Relaxed structures from a DFT study of the aqueous oxidation of the Si-Ge bond of Si(GeH3)(OH)2-GeH3 (a cluster model of SiGe) by ClO⁻; 3 further explicit waters, multistep oxidation

They can include metastable forms and fragments. Learned potentials proposed many of the starting structures.

The reactants' complex (1 Cl, 2 Ge, 14 H, 6 O and 1 Si atoms, charge -1, singlet), relaxed in B3LYP-D4 in a continuum of water:
24
pbc="F F F"
O -2.208 -1.136 -0.181
Si -0.94 -0.65 0.769
O 0.49 -1.266 0.21
Ge -1.305 -1.53 2.959
Ge -0.81 1.751 0.739
O 0.948 -0.387 -2.171
Cl 1.828 -1.495 -3.113
O -1.643 -0.384 -2.717
O 2.497 1.589 -1.276
O 2.877 0.056 1.063
H -2.13 -0.866 -1.137
H 0.728 -0.976 -0.741
H -0.144 -1.142 3.9
H -2.609 -0.973 3.568
H -1.408 -3.071 2.94
H -0.516 2.29 -0.681
H 0.308 2.277 1.667
H -2.134 2.399 1.207
H -1.899 0.531 -2.904
H -0.646 -0.36 -2.606
H 1.878 2.301 -1.053
H 1.919 0.872 -1.666
H 2.082 -0.498 0.929
H 2.838 0.669 0.295

The products' complex (1 Cl, 2 Ge, 14 H, 6 O and 1 Si atoms, charge -1, singlet), relaxed in B3LYP-D4 in a continuum of water:
24
pbc="F F F"
O 1.65 0.094 -1.039
Si 0.259 0.966 -1.094
O -0.812 0.36 -2.184
Ge 0.807 3.184 -1.753
Ge 0.088 1.469 2.047
O -0.474 0.943 0.384
Cl -1.496 -2.658 -1.997
O 0.091 -2.35 2.117
O -2.102 -1.308 0.823
O 1.244 -2.481 -0.4
H 1.567 -0.869 -0.783
H -1.041 -0.604 -2.156
H -0.448 4.081 -1.774
H 1.815 3.816 -0.77
H 1.438 3.223 -3.162
H 0.182 3.001 2.004
H 1.448 0.803 2.297
H -1.014 0.96 2.98
H -0.11 -3.213 2.508
H -0.768 -2.026 1.746
H -2.034 -1.793 -0.029
H -1.638 -0.46 0.644
H 0.439 -2.652 -0.938
H 0.909 -2.486 0.53

An intermediate (1 Cl, 2 Ge, 14 H, 6 O and 1 Si atoms, charge -1, singlet), relaxed in B3LYP-D4 in a continuum of water:
24
pbc="F F F"
O -1.501 -2.153 0.849
Si -0.233 -1.009 0.434
O 0.165 -0.616 2.04
Ge 0.986 -2.782 -0.646
Ge -1.814 0.382 -0.784
O 0.98 0.315 -0.142
Cl 2.662 0.187 0.317
O 1.194 0.662 -2.913
O 0.665 3.028 0.325
O 0.013 2.032 2.901
H -2.264 -1.784 1.32
H -0.274 -1.196 2.68
H 2.048 -2.334 -1.678
H 0.029 -3.734 -1.409
H 1.734 -3.686 0.371
H -3.043 0.631 0.131
H -2.352 -0.421 -1.997
H -1.393 1.763 -1.339
H 1.103 0.531 -1.944
H 0.408 1.173 -3.155
H -0.125 3.335 -0.145
H 0.734 2.076 0.082
H 0.068 1.088 2.631
H 0.209 2.513 2.07
